Relaxed surfaces of La12MgNi6 (Im-3)

Miller indices refer to the conventional cell with roughly a = 10.3 Å. A slab's termination, or an adsorbate's site, needn't be the most stable one. Unless it was free, the lattice is the bulk crystal's, which may come from another functional.

A (332) slab (60 La, 5 Mg and 30 Ni atoms), relaxed in r2SCAN+rVV10 with the first 35 atoms held:
95
Lattice="14.3921 0 0 0 16.8762 0 0 0 26.3729" pbc="T T F"
La 2.244 4.189 11.2
La 0.916 7.682 11.319
La 6.28 7.66 11.367
La 4.952 11.152 11.487
Ni 8.098 1.919 11.612
La 10.821 1.925 11.6
La 9.44 5.395 11.768
Ni 3.598 8.825 11.887
La 5.868 3.833 12.044
Ni 11.696 7.286 12.159
La 1.328 14.974 12.276
Mg 0 1.534 12.428
La 13.064 4.97 12.58
Ni 2.696 12.658 12.697
La 8.524 16.112 12.813
Ni 10.794 11.12 12.969
La 4.952 14.55 13.089
Ni 6.294 1.15 13.244
La 3.571 1.144 13.256
La 9.44 8.792 13.369
La 8.112 12.285 13.489
La 13.476 12.262 13.537
La 12.148 15.755 13.657
Ni 0.902 6.521 13.782
La 3.625 6.527 13.77
La 2.244 9.997 13.937
Ni 10.794 13.428 14.057
La 13.064 8.436 14.214
Ni 4.5 11.889 14.329
La 8.524 2.701 14.446
Mg 7.196 6.137 14.598
La 5.868 9.573 14.75
Ni 9.892 0.385 14.867
La 1.328 3.838 14.982
Ni 3.598 15.722 15.139
La 1.491 5.848 8.067
La 13.654 12.899 8.2
Mg 0.134 9.239 8.283
La 8.409 7.143 8.548
Ni 2.241 3.446 8.625
La 4.904 5.047 8.759
Ni 11.457 14.183 8.845
La 3.676 8.831 8.903
Ni 11.121 1.697 9.006
La 13.518 3.167 9.048
La 9.638 16.287 8.971
La 8.524 3.06 9.102
Ni 6.374 9.008 9.214
La 2.232 0.755 9.413
La 12.113 6.627 9.355
La 3.44 13.961 9.462
Ni 1.075 14.687 9.493
La 13.123 16.185 9.836
Ni 11.134 4.155 9.905
La 8.512 10.512 9.96
Ni 4.169 2.55 10.138
Mg 7.156 13.906 10.321
La 5.962 0.461 10.413
Ni 3.525 6.557 10.539
Ni 9.785 8.056 10.522
La 1.313 11.482 10.762
La 12.121 9.968 10.856
Ni 13.562 13.523 10.867
La 10.749 13.43 11.224
La 10.755 5.739 15.238
La 12.182 2.238 15.252
La 0.924 0.067 15.441
La 2.217 13.351 15.562
La 6.3 0.021 15.691
Ni 13.458 5.876 15.667
La 5.085 3.466 15.755
Ni 8.067 10.736 15.906
La 10.774 11.206 15.889
La 9.478 14.671 16.12
Ni 3.477 1.241 16.194
La 5.973 12.886 16.374
Ni 11.866 16.546 16.537
Ni 3.127 5.155 16.649
La 1.286 7.224 16.629
Mg 0.006 10.678 16.688
La 13.125 14.178 16.948
Ni 10.461 3.546 17.062
La 8.448 8.371 17.292
La 4.928 6.987 17.413
Ni 6.09 9.864 17.388
La 3.609 10.522 17.516
La 9.644 1.024 17.649
Ni 0.986 15.533 17.64
La 12.156 8.022 17.707
La 8.266 4.648 17.902
La 3.63 15.796 17.933
La 12.966 4.502 18.024
Ni 10.417 6.1 17.953
La 2.47 2.73 18.122
La 13.544 0.579 18.465

A (332) slab (60 La, 5 Mg and 30 Ni atoms), relaxed in r2SCAN+rVV10 with the first 36 atoms held:
95
Lattice="14.3921 0 0 0 16.8762 0 0 0 26.7921" pbc="T T F"
La 4.952 11.152 11.37
Ni 8.098 1.919 11.495
La 10.821 1.925 11.483
La 9.44 5.395 11.651
Ni 3.598 8.825 11.77
La 5.868 3.833 11.927
Ni 11.696 7.286 12.042
La 1.328 14.974 12.159
Mg 0 1.534 12.311
La 13.064 4.97 12.463
Ni 2.696 12.658 12.58
La 8.524 16.112 12.696
Ni 10.794 11.12 12.852
La 4.952 14.55 12.972
La 3.571 1.144 13.139
Ni 6.294 1.15 13.127
La 9.44 8.792 13.252
La 8.112 12.285 13.372
La 13.476 12.262 13.42
La 12.148 15.755 13.54
Ni 0.902 6.521 13.665
La 3.625 6.527 13.653
La 2.244 9.997 13.82
Ni 10.794 13.428 13.94
La 13.064 8.436 14.097
Ni 4.5 11.889 14.212
La 8.524 2.701 14.329
Mg 7.196 6.137 14.481
La 5.868 9.573 14.633
Ni 9.892 0.385 14.75
La 1.328 3.838 14.865
Ni 3.598 15.722 15.022
La 12.148 2.276 15.141
La 10.767 5.746 15.309
Ni 13.49 5.752 15.297
La 2.244 13.395 15.422
La 1.324 5.871 8.262
La 4.717 4.67 8.535
La 7.931 7.14 8.464
Ni 2.099 3.399 8.709
La 3.686 8.75 8.847
Ni 11.134 1.537 8.851
La 13.524 2.927 8.951
La 8.492 3.094 9.007
La 9.385 16.526 9.035
La 11.906 6.503 9.218
Ni 6.27 9.191 9.33
La 2.211 0.687 9.428
La 3.591 14.014 9.404
Ni 1.101 14.627 9.516
La 13.038 16.051 9.641
Ni 11.149 4.015 9.773
La 8.545 10.372 10.044
Ni 4.071 2.49 10.201
Mg 7.205 13.849 10.205
La 5.944 0.444 10.268
Ni 3.406 6.485 10.296
Ni 9.728 7.944 10.349
La 1.221 11.661 10.49
La 12.102 9.816 10.778
La 10.787 13.336 11.021
Ni 13.514 13.786 11.005
La 2.184 4.226 11.306
La 0.886 7.764 11.288
La 6.158 7.552 11.404
La 0.955 0.071 15.386
La 5.011 3.467 15.529
La 6.298 16.774 15.571
Ni 8.085 10.732 15.775
La 10.811 11.216 15.788
La 9.502 14.751 16.007
Ni 3.718 1.144 16.312
La 6.012 12.891 16.3
Ni 11.87 16.584 16.393
La 1.274 7.215 16.519
Mg 0.012 10.675 16.587
Ni 3.102 5.145 16.658
La 13.124 14.143 16.835
Ni 10.456 3.642 17.033
La 8.558 8.47 17.129
Ni 6.109 9.902 17.275
La 4.982 6.968 17.377
La 3.631 10.551 17.393
Ni 0.926 15.547 17.547
La 9.593 1.18 17.576
La 13.141 4.601 17.778
La 8.063 4.73 17.821
La 12.211 8.021 17.766
Ni 10.483 6.115 17.938
La 3.584 15.737 17.959
La 2.392 2.699 18.1
Ni 5.016 4.298 18.141
La 13.421 0.564 18.341
Mg 7.144 15.573 18.641
La 5.764 1.928 18.698

A (210) slab (60 La, 5 Mg and 30 Ni atoms), relaxed in r2SCAN+rVV10 with the first 49 atoms held:
95
Lattice="10.1767 0 0 0 22.7559 0 0 0 29.8149" pbc="T T F"
Ni 0 14.788 12.061
La 3.21 21.899 12.07
La 6.966 21.899 12.07
La 0 8.229 12.371
Mg 0 4.551 12.632
Ni 3.813 15.929 12.632
Ni 6.364 15.929 12.632
La 0 0.873 12.893
La 3.21 9.959 13.194
La 6.966 9.959 13.194
Ni 0 17.07 13.202
La 3.173 6.231 13.472
La 7.004 6.231 13.472
La 5.088 13.376 13.455
Ni 5.088 3.981 13.773
Ni 0 21.051 13.766
La 0 11.655 14.084
La 1.915 18.801 14.068
La 8.261 18.801 14.068
Ni 5.088 7.961 14.337
La 1.878 15.072 14.345
La 8.299 15.072 14.345
La 5.088 1.402 14.647
Ni 1.276 9.102 14.907
Ni 8.901 9.102 14.907
Mg 5.088 20.48 14.907
La 5.088 16.803 15.168
La 1.878 3.132 15.47
La 8.299 3.132 15.47
Ni 5.088 10.243 15.478
La 0 6.549 15.73
La 1.915 22.16 15.747
La 8.261 22.16 15.747
Ni 5.088 14.224 16.042
Ni 0 19.91 16.049
La 3.173 11.974 16.343
La 7.004 11.974 16.343
La 5.088 4.829 16.36
Ni 0 1.134 16.612
La 3.21 8.246 16.621
La 6.966 8.246 16.621
La 0 17.331 16.922
Ni 3.813 2.276 17.183
Ni 6.364 2.276 17.183
Mg 0 13.654 17.183
La 0 9.976 17.444
La 3.21 19.061 17.745
La 6.966 19.061 17.745
Ni 0 3.417 17.754
La 0 21.852 8.272
La 3.427 0.619 8.651
La 6.75 0.619 8.651
La 3.239 19.624 8.972
La 6.937 19.624 8.972
La 0 2.491 9.63
Ni 5.088 17.585 9.667
Ni 5.088 21.379 9.881
La 5.088 15.031 10.157
Ni 1.36 0.299 10.339
Ni 8.817 0.299 10.339
La 1.911 16.744 10.9
La 8.265 16.744 10.9
Ni 5.088 1.012 11.042
La 1.852 13.044 11.218
La 8.325 13.044 11.218
La 0 20.217 11.302
La 3.24 2.957 11.687
La 6.937 2.957 11.687
Ni 5.088 5.116 11.678
Ni 0 10.875 11.722
La 5.088 18.588 12.018
La 5.088 22.386 17.825
Ni 0 7.33 18.089
Ni 5.088 13.057 18.127
La 3.235 15.233 18.109
La 6.942 15.233 18.109
La 1.851 5.17 18.622
La 8.325 5.17 18.622
La 0 20.738 18.57
Ni 5.088 17.156 18.773
La 1.908 1.455 18.902
La 8.269 1.455 18.902
Mg 5.088 6.673 19.277
Ni 1.357 17.919 19.475
Ni 8.82 17.919 19.475
La 5.088 3.157 19.714
Ni 5.088 19.493 19.984
Ni 5.088 0.598 20.162
La 0 15.704 20.169
La 3.246 21.283 20.854
La 6.931 21.283 20.854
La 3.428 17.491 21.141
La 6.749 17.491 21.141
Mg 0 22.537 21.508
La 0 19.036 21.607

A (210) slab (60 La, 5 Mg and 30 Ni atoms), relaxed in r2SCAN+rVV10 with the first 35 atoms held:
95
Lattice="10.1767 0 0 0 22.7559 0 0 0 26.7163" pbc="T T F"
Ni 5.088 5.122 11.491
Ni 0 10.807 11.497
La 3.173 2.872 11.792
La 7.004 2.872 11.792
La 5.088 18.482 11.809
Ni 0 14.788 12.061
La 3.21 21.899 12.07
La 6.966 21.899 12.07
La 0 8.229 12.371
Mg 0 4.551 12.632
Ni 3.813 15.929 12.632
Ni 6.364 15.929 12.632
La 0 0.873 12.893
La 3.21 9.959 13.194
La 6.966 9.959 13.194
Ni 0 17.07 13.202
La 3.173 6.231 13.472
La 7.004 6.231 13.472
La 5.088 13.376 13.455
Ni 5.088 3.981 13.773
Ni 0 21.051 13.766
La 0 11.655 14.084
La 1.915 18.801 14.068
La 8.261 18.801 14.068
Ni 5.088 7.961 14.337
La 1.878 15.072 14.345
La 8.299 15.072 14.345
La 5.088 1.402 14.647
Ni 1.276 9.102 14.907
Ni 8.901 9.102 14.907
Mg 5.088 20.48 14.907
La 5.088 16.803 15.168
La 1.878 3.132 15.47
La 8.299 3.132 15.47
Ni 5.088 10.243 15.478
La 0 21.755 8.179
Mg 0 18.186 8.298
Ni 3.891 7.361 8.503
Ni 6.285 7.361 8.503
La 3.356 0.918 8.621
La 6.821 0.918 8.621
La 0 14.282 8.592
La 3.244 19.81 8.889
La 6.933 19.81 8.889
La 5.088 4.597 9.016
La 1.966 9.775 9.256
La 8.21 9.775 9.256
Ni 0 11.986 9.434
Ni 5.088 17.684 9.429
La 0 2.385 9.578
Ni 0 7.962 9.555
La 1.989 6.081 9.764
La 8.188 6.081 9.764
Ni 5.088 21.555 9.813
La 5.088 15.087 10.012
Ni 1.357 0.059 10.261
Ni 8.82 0.059 10.261
Mg 5.088 11.46 10.398
Ni 5.088 1.117 10.801
La 5.088 7.959 10.762
La 1.907 16.754 10.904
La 8.27 16.754 10.904
La 0 20.173 11.242
La 1.985 13.022 11.278
La 8.192 13.022 11.278
La 0 6.395 15.414
La 1.949 22.144 15.749
La 8.227 22.144 15.749
Ni 5.088 14.267 15.952
Ni 0 19.837 16.262
La 5.088 4.71 16.402
La 3.203 11.982 16.422
La 6.974 11.982 16.422
La 3.172 8.284 16.588
La 7.005 8.284 16.588
La 0 17.288 16.812
Ni 0 0.961 16.897
Ni 3.817 2.015 17.121
Ni 6.36 2.015 17.121
Mg 0 13.701 17.118
La 0 10.053 17.44
La 3.193 19.145 17.572
La 6.984 19.145 17.572
Ni 0 3.552 17.744
Ni 0 7.465 17.738
La 5.088 22.582 18.005
Ni 5.088 17.342 18.13
Ni 5.088 13.384 18.16
La 3.253 15.333 18.176
La 6.923 15.333 18.176
La 1.789 5.44 18.472
La 8.388 5.44 18.472
La 0 21.035 18.603
La 1.811 1.594 18.838
La 8.365 1.594 18.838

A (201) slab (60 La, 5 Mg and 30 Ni atoms), relaxed in r2SCAN+rVV10 with the first 49 atoms held:
95
Lattice="10.1767 0 0 0 22.7559 0 0 0 29.8485" pbc="T T F"
Ni 0 10.237 12.078
La 3.173 17.365 12.053
La 7.004 17.365 12.053
La 0 15.106 12.371
Ni 3.813 0 12.649
Ni 6.364 0 12.649
Mg 5.088 11.378 12.649
La 0 7.65 12.926
La 3.173 5.391 13.245
La 7.004 5.391 13.245
Ni 0 12.519 13.219
La 1.878 1.713 13.505
La 8.299 1.713 13.505
La 5.088 20.22 13.522
Ni 5.088 16.5 13.783
Ni 0 22.185 13.79
La 3.21 14.216 14.068
La 6.966 14.216 14.068
La 0 18.465 14.051
La 1.915 10.538 14.328
La 8.261 10.538 14.328
Ni 5.088 3.41 14.354
La 5.088 8.279 14.647
Mg 0 4.551 14.924
Ni 1.276 15.929 14.924
Ni 8.901 15.929 14.924
La 5.088 0.823 15.202
Ni 5.088 5.692 15.495
La 1.915 21.32 15.52
La 8.261 21.32 15.52
La 0 13.393 15.798
La 3.21 17.642 15.781
La 6.966 17.642 15.781
Ni 0 9.673 16.059
Ni 5.088 15.359 16.065
La 1.878 7.389 16.343
La 8.299 7.389 16.343
La 5.088 11.639 16.326
La 3.173 3.711 16.604
La 7.004 3.711 16.604
Ni 0 19.339 16.629
La 0 1.453 16.922
Ni 3.813 9.102 17.2
Ni 6.364 9.102 17.2
Mg 5.088 20.48 17.2
La 0 16.752 17.477
La 3.173 14.493 17.796
La 7.004 14.493 17.796
Ni 0 21.621 17.77
La 0 5.983 8.158
Mg 5.088 2.178 8.371
Ni 0 3.549 8.978
Ni 5.088 7.17 9.386
La 3.277 5.105 9.534
La 6.9 5.105 9.534
La 0 9.159 9.605
La 1.855 1.481 9.76
La 8.322 1.481 9.76
La 5.088 21.895 10.196
Ni 1.315 6.684 10.578
Ni 8.862 6.684 10.578
Mg 0 18.214 10.556
La 3.247 8.538 11.095
La 6.929 8.538 11.095
La 1.908 12.168 11.18
La 8.269 12.168 11.18
Ni 5.088 19.361 11.195
La 0 4.24 11.447
Ni 0 0.728 11.538
Ni 5.088 6.359 11.668
La 5.088 2.509 11.784
La 1.853 21.08 11.802
La 8.324 21.08 11.802
La 5.088 6.572 18.031
La 1.87 10.787 18.082
La 8.307 10.787 18.082
Ni 5.088 2.899 18.262
Ni 0 8.428 18.331
La 0 4.873 18.429
Ni 5.088 12.497 18.654
La 1.908 19.708 18.657
La 8.268 19.708 18.657
La 3.249 0.614 18.772
La 6.928 0.614 18.772
Ni 1.329 2.434 19.266
Ni 8.848 2.434 19.266
La 5.088 9.96 19.632
La 1.878 7.661 20.055
La 8.299 7.661 20.055
La 0 22.714 20.246
La 3.274 4.051 20.337
La 6.902 4.051 20.337
Ni 5.088 2.023 20.526
Ni 0 5.592 20.874
La 0 3.113 21.66

A (310) slab (48 La, 4 Mg and 24 Ni atoms), relaxed in r2SCAN+rVV10:
76
Lattice="10.1767 0 0 -5.0884 16.0908 0 0 0 28.5127" pbc="T T F"
Ni 1.329 5.218 8.261
Ni 5.148 9.796 8.446
La 6.916 7.93 8.636
La 3.14 7.724 8.656
La 0.061 13.292 8.829
La 0.095 2.621 9.134
Ni 5.177 5.937 9.081
La 3.441 15.212 9.194
La -3.284 15.25 9.195
Mg -0.024 9.761 9.49
La 3.151 4.223 9.812
La 7.104 4.241 9.798
La -3.226 11.499 9.831
La 5.147 0.713 9.896
La 3.196 11.433 9.886
La 0.04 6.266 10.283
Ni 4.781 9.161 10.672
Ni 5.118 13.291 10.74
Ni -1.31 14.496 10.835
Ni 1.374 14.521 10.827
Ni 5.114 15.788 11.339
Ni -0.199 3.736 11.423
La 5.126 6.788 11.892
La 1.907 1.495 12.114
La 8.214 1.489 12.103
La -0.024 12.098 12.154
La -1.87 8.623 12.425
La 1.986 8.671 12.425
Mg 5.097 3.18 12.641
La -3.248 13.873 12.786
La 3.173 13.886 12.769
La 5.132 10.476 12.952
La 1.876 5.029 13.319
La 8.239 5.001 13.336
La -0.024 15.645 13.34
Ni 0.012 6.914 13.698
Ni -0.101 2.853 13.888
Ni 6.362 8.033 14.222
Ni 3.815 8.058 14.29
Ni 0.101 13.238 14.624
Ni -0.012 9.177 14.815
La 0.024 0.446 15.173
La -1.876 11.062 15.194
La 1.937 11.089 15.176
La 5.045 5.615 15.56
La 3.248 2.218 15.727
La 7.004 2.205 15.744
Mg 5.08 12.911 15.872
La -1.986 7.42 16.088
La 1.87 7.468 16.087
La 0.024 3.993 16.358
La -1.907 14.596 16.399
La 1.963 14.602 16.41
La 5.051 9.303 16.621
Ni 0.199 12.355 17.09
Ni 5.063 0.303 17.174
Ni 1.31 1.595 17.677
Ni 8.803 1.57 17.685
Ni 5.058 2.799 17.773
Ni 5.396 6.93 17.84
La -0.04 9.824 18.229
La 6.98 4.657 18.626
La 5.03 15.378 18.617
La 3.226 4.591 18.682
La -3.151 11.868 18.7
La 3.072 11.85 18.715
Mg 0.024 6.329 19.022
La 3.284 0.841 19.318
La 6.736 0.879 19.318
Ni 5 10.154 19.431
La -0.095 13.47 19.378
La -0.061 2.799 19.684
La 3.261 8.16 19.877
La 7.036 8.367 19.857
Ni 5.029 6.294 20.066
Ni -1.329 10.873 20.252

A (332) slab (60 La, 5 Mg and 30 Ni atoms), relaxed in r2SCAN+rVV10 with the first 39 atoms held:
95
Lattice="14.3921 0 0 0 16.8762 0 0 0 27.8894" pbc="T T F"
Mg 7.196 13.808 11.775
La 5.868 0.368 11.927
Ni 9.892 8.056 12.044
La 1.328 11.509 12.159
Ni 3.598 6.517 12.316
La 12.148 9.947 12.435
La 10.767 13.417 12.603
Ni 13.49 13.423 12.591
La 2.244 4.189 12.716
La 0.916 7.682 12.836
La 6.28 7.66 12.884
La 4.952 11.152 13.004
Ni 8.098 1.919 13.129
La 10.821 1.925 13.116
La 9.44 5.395 13.284
Ni 3.598 8.825 13.404
La 5.868 3.833 13.56
Ni 11.696 7.286 13.676
La 1.328 14.974 13.793
Mg 0 1.534 13.945
La 13.064 4.97 14.097
Ni 2.696 12.658 14.214
La 8.524 16.112 14.329
Ni 10.794 11.12 14.486
La 4.952 14.55 14.605
La 3.571 1.144 14.773
Ni 6.294 1.15 14.761
La 9.44 8.792 14.886
La 8.112 12.285 15.006
La 13.476 12.262 15.054
La 12.148 15.755 15.173
Ni 0.902 6.521 15.298
La 3.625 6.527 15.286
La 2.244 9.997 15.454
Ni 10.794 13.428 15.574
La 13.064 8.436 15.73
Ni 4.5 11.889 15.846
La 8.524 2.701 15.963
Mg 7.196 6.137 16.114
La 0.695 2.631 7.911
La 10.874 3.665 8.285
La 12.281 16.754 8.326
La 1.617 15.669 8.533
La 4.665 1.96 8.688
Ni 13.327 4.671 8.765
La 1.28 5.767 9.588
Ni 3.991 16.406 9.675
Ni 2.517 3.425 9.791
Mg 0.089 9.241 9.77
La 13.334 12.835 9.805
Ni 11.368 14.726 9.927
La 8.561 6.839 10.017
Ni 11.004 1.654 10.156
La 4.925 5.393 10.246
La 3.64 8.948 10.527
La 9.361 16.501 10.473
Ni 6.353 8.572 10.555
La 8.087 3.078 10.718
La 12.155 6.601 10.813
La 13.349 3.009 10.878
Ni 0.985 14.433 10.942
Ni 10.679 4.235 10.957
La 3.646 13.999 10.969
La 2.206 0.865 11.216
Ni 4.556 2.754 11.29
La 8.537 10.305 11.429
La 13.127 16.105 11.529
La 1.265 3.84 16.36
La 5.855 9.639 16.46
Ni 9.836 0.314 16.6
La 12.186 2.203 16.674
Ni 13.407 5.512 16.947
La 10.746 5.946 16.92
Ni 3.714 15.71 16.933
La 1.043 0.059 17.012
La 2.237 13.343 17.076
La 6.305 16.866 17.171
Ni 8.039 11.373 17.334
La 5.031 3.444 17.417
La 10.752 10.997 17.362
La 9.467 14.551 17.644
Ni 3.388 1.415 17.734
La 5.831 13.105 17.873
Ni 3.024 5.218 17.963
La 1.058 7.11 18.084
Mg 14.303 10.704 18.119
Ni 11.875 16.52 18.099
Ni 10.401 3.539 18.215
La 13.112 14.178 18.302
Ni 1.066 15.274 19.125
La 9.727 1.109 19.201
La 12.775 4.275 19.356
La 2.111 3.19 19.564
La 3.518 16.279 19.604
La 13.697 0.437 19.978

A (312) slab (48 La, 4 Mg and 24 Ni atoms), relaxed in r2SCAN+rVV10 with the first 32 atoms held:
76
Lattice="8.8133 0 0 2.9378 21.9842 0 0 0 26.1532" pbc="T T F"
La 6.623 0.901 11.002
Ni 0.737 1.371 11.193
Ni 6.612 20.611 11.197
La 8.066 6.015 11.368
La 8.835 15.625 11.353
La 2.916 11.07 11.714
La 3.685 20.681 11.699
Ni 8.077 3.34 11.875
Ni 5.139 6.084 11.871
La 2.19 3.81 12.066
Ni 5.139 12.56 12.216
La 8.835 19.432 12.236
La 5.897 8.912 12.372
La 8.066 12.16 12.527
Mg 2.938 17.273 12.894
La 3.685 0.403 13.26
La 5.854 3.65 13.415
Ni 6.612 0.002 13.571
La 5.854 15.115 13.551
La 9.561 8.752 13.721
Ni 6.612 6.478 13.916
Ni 3.674 9.223 13.912
La 8.835 1.492 14.073
La 2.19 13.866 14.088
La 3.685 6.548 14.419
La 5.854 18.922 14.434
Ni 2.201 11.191 14.594
Ni 8.077 13.936 14.59
La 5.128 11.662 14.785
Ni 8.077 20.412 14.935
La 8.835 5.299 14.956
La 8.835 16.764 15.091
La 1.029 6.56 7.914
La 3.001 9.784 8.13
Ni 3.546 6.876 8.338
La 6.867 15.574 8.28
La 3.095 21.368 8.284
La 7.851 19.883 8.583
La 5.945 7.718 8.826
Ni 3.372 12.224 8.944
Ni 9.835 15.601 8.885
La 9.572 12.91 8.981
La 8.811 3.114 9.118
La 2.474 17.876 9.131
Ni 4.902 19.992 9.216
La 5.986 11.676 9.547
Ni 8.43 17.587 9.492
Ni 2.068 4.943 9.562
La 3.007 0.971 9.66
La 4.981 4.422 9.67
Mg 8.839 9.391 10.057
La 3.703 14.554 10.478
Ni 6.69 14.084 10.611
La 5.771 17.868 10.782
La 2.899 7.31 11.013
La 11.006 19.989 15.281
Mg 2.887 3.178 15.755
La 6.724 8.165 16.139
La 8.711 11.586 16.078
La 5.732 0.896 16.239
Ni 9.659 7.638 16.29
Ni 6.24 16.966 16.331
Ni 9.777 14.599 16.521
La 3.406 16.676 16.648
La 2.912 9.48 16.705
Ni 8.327 0.336 16.837
La 5.055 21.656 16.829
Ni 4.858 18.967 16.899
La 5.748 4.846 16.999
La 6.84 14.668 17.256
La 7.803 19.156 17.451
Ni 8.176 5.702 17.55
La 2.671 13.169 17.552
La 8.706 2.777 17.692
La 1.931 6.049 17.952
Mg 5.7 11.297 18.105

A (201) slab (60 La, 5 Mg and 30 Ni atoms), relaxed in r2SCAN+rVV10 with the first 41 atoms held:
95
Lattice="10.1767 0 0 0 22.7559 0 0 0 28.1591" pbc="T T F"
Ni 5.088 7.961 11.801
La 1.915 15.089 11.775
La 8.261 15.089 11.775
La 5.088 12.83 12.094
Mg 0 9.102 12.371
Ni 1.276 20.48 12.371
Ni 8.901 20.48 12.371
La 5.088 5.374 12.649
Ni 5.088 10.243 12.942
La 1.915 3.115 12.967
La 8.261 3.115 12.967
La 0 17.944 13.245
La 3.21 22.193 13.228
La 6.966 22.193 13.228
Ni 0 14.224 13.506
Ni 5.088 19.91 13.512
La 1.878 11.94 13.79
La 8.299 11.94 13.79
La 5.088 16.19 13.773
Ni 0 1.134 14.076
La 3.173 8.263 14.051
La 7.004 8.263 14.051
La 0 6.004 14.369
Mg 5.088 2.276 14.647
Ni 3.813 13.654 14.647
Ni 6.364 13.654 14.647
La 0 21.303 14.924
Ni 0 3.417 15.217
La 3.173 19.045 15.243
La 7.004 19.045 15.243
La 5.088 11.117 15.52
La 1.878 15.367 15.503
La 8.299 15.367 15.503
Ni 5.088 7.397 15.781
Ni 0 13.083 15.788
La 0 9.363 16.049
La 3.21 5.114 16.066
La 6.966 5.114 16.066
La 1.915 1.436 16.326
La 8.261 1.436 16.326
Ni 5.088 17.064 16.352
Mg 0 0.09 8.124
La 1.893 3.101 9.115
La 8.284 3.101 9.115
Ni 0 4.959 9.167
La 5.088 6.414 9.277
La 3.03 21.775 9.636
La 7.147 21.775 9.636
Ni 0 14.881 9.821
La 0 19.518 9.808
Mg 5.088 15.986 10.227
Ni 3.772 4.259 10.531
Ni 6.405 4.259 10.531
La 0 12.39 10.468
Ni 0 17.079 10.766
La 1.829 6.307 10.935
La 8.348 6.307 10.935
La 3.244 9.814 10.893
La 6.933 9.814 10.893
La 5.088 1.825 10.971
Ni 5.088 21.269 11.223
La 0 0.228 11.472
Ni 0 4.245 11.469
La 3.191 18.806 11.501
La 6.986 18.806 11.501
La 5.088 21.828 16.534
Mg 0 18.118 16.996
La 5.088 14.444 17.147
Ni 1.32 6.722 17.376
Ni 8.857 6.722 17.376
La 1.935 12.202 17.524
La 8.242 12.202 17.524
La 3.222 8.567 17.783
La 6.955 8.567 17.783
Ni 5.088 19.396 17.786
La 0 4.24 17.875
Ni 0 0.757 18.095
Ni 5.088 6.1 18.074
La 5.088 2.669 18.289
La 3.271 17.494 18.433
La 6.906 17.494 18.433
La 1.811 21.009 18.387
La 8.366 21.009 18.387
Ni 0 10.273 18.487
Ni 3.757 0.267 18.679
Ni 6.42 0.267 18.679
La 0 14.912 18.798
La 0 7.875 19.528
Ni 0 12.433 19.464
La 3.057 5.487 19.637
La 7.119 5.487 19.637
La 5.088 21.072 20.128
La 1.869 1.455 20.151
La 8.308 1.455 20.151
Ni 0 22.217 20.174

A (201) slab (60 La, 5 Mg and 30 Ni atoms), relaxed in r2SCAN+rVV10 with the first 35 atoms held:
95
Lattice="10.1767 0 0 0 22.7559 0 0 0 27.0246" pbc="T T F"
La 5.088 0.823 11.514
Ni 5.088 5.692 11.807
La 1.915 21.32 11.833
La 8.261 21.32 11.833
La 0 13.393 12.11
La 3.21 17.642 12.093
La 6.966 17.642 12.093
Ni 0 9.673 12.371
Ni 5.088 15.359 12.378
La 5.088 11.639 12.639
La 1.878 7.389 12.656
La 8.299 7.389 12.656
La 3.173 3.711 12.916
La 7.004 3.711 12.916
Ni 0 19.339 12.942
La 0 1.453 13.235
Ni 3.813 9.102 13.512
Ni 6.364 9.102 13.512
Mg 5.088 20.48 13.512
La 0 16.752 13.79
La 3.173 14.493 14.108
La 7.004 14.493 14.108
Ni 0 21.621 14.083
La 5.088 6.566 14.386
La 1.878 10.816 14.369
La 8.299 10.816 14.369
Ni 5.088 2.846 14.647
Ni 0 8.532 14.653
La 3.21 0.562 14.931
La 6.966 0.562 14.931
La 0 4.812 14.914
Ni 5.088 12.512 15.217
La 1.915 19.64 15.192
La 8.261 19.64 15.192
La 5.088 17.382 15.51
Ni 0 0.399 8.01
La 5.088 1.753 8.015
La 1.877 21.286 8.031
La 8.3 21.286 8.031
La 3.056 17.23 8.508
La 7.12 17.23 8.508
La 0 14.76 8.586
Ni 0 10.275 8.664
Mg 5.088 11.432 9.028
La 0 7.848 9.32
Ni 3.76 22.471 9.397
Ni 6.416 22.471 9.397
La 3.273 5.279 9.736
La 6.904 5.279 9.736
Ni 0 12.416 9.672
La 1.827 1.768 9.768
La 8.349 1.768 9.768
La 5.088 20.056 9.835
Ni 5.088 16.715 10.111
La 0 18.4 10.29
Ni 0 22.436 10.327
Ni 5.088 3.362 10.394
La 3.242 14.177 10.397
La 6.935 14.177 10.397
La 1.939 10.529 10.647
La 8.237 10.529 10.647
Ni 1.321 16.002 10.729
Ni 8.856 16.002 10.729
La 5.088 8.319 11.011
Mg 0 4.652 11.18
Mg 0 13.552 15.844
La 5.088 9.886 16.013
Ni 1.321 2.202 16.295
Ni 8.856 2.202 16.295
La 1.939 7.676 16.378
La 8.237 7.676 16.378
La 3.242 4.028 16.628
La 6.935 4.028 16.628
Ni 5.088 14.843 16.631
Ni 0 18.525 16.697
La 0 22.561 16.734
Ni 5.088 1.49 16.913
La 5.088 20.904 17.19
La 3.273 12.926 17.289
La 6.904 12.926 17.289
La 1.827 16.437 17.257
La 8.349 16.437 17.257
Ni 0 5.788 17.353
Ni 3.76 18.49 17.627
Ni 6.416 18.49 17.627
La 0 10.357 17.704
Mg 5.088 6.773 17.997
La 0 3.445 18.439
Ni 0 7.929 18.361
La 3.056 0.974 18.516
La 7.12 0.974 18.516
La 5.088 16.451 19.01
Ni 0 17.806 19.015
La 1.877 19.675 18.994
La 8.3 19.675 18.994
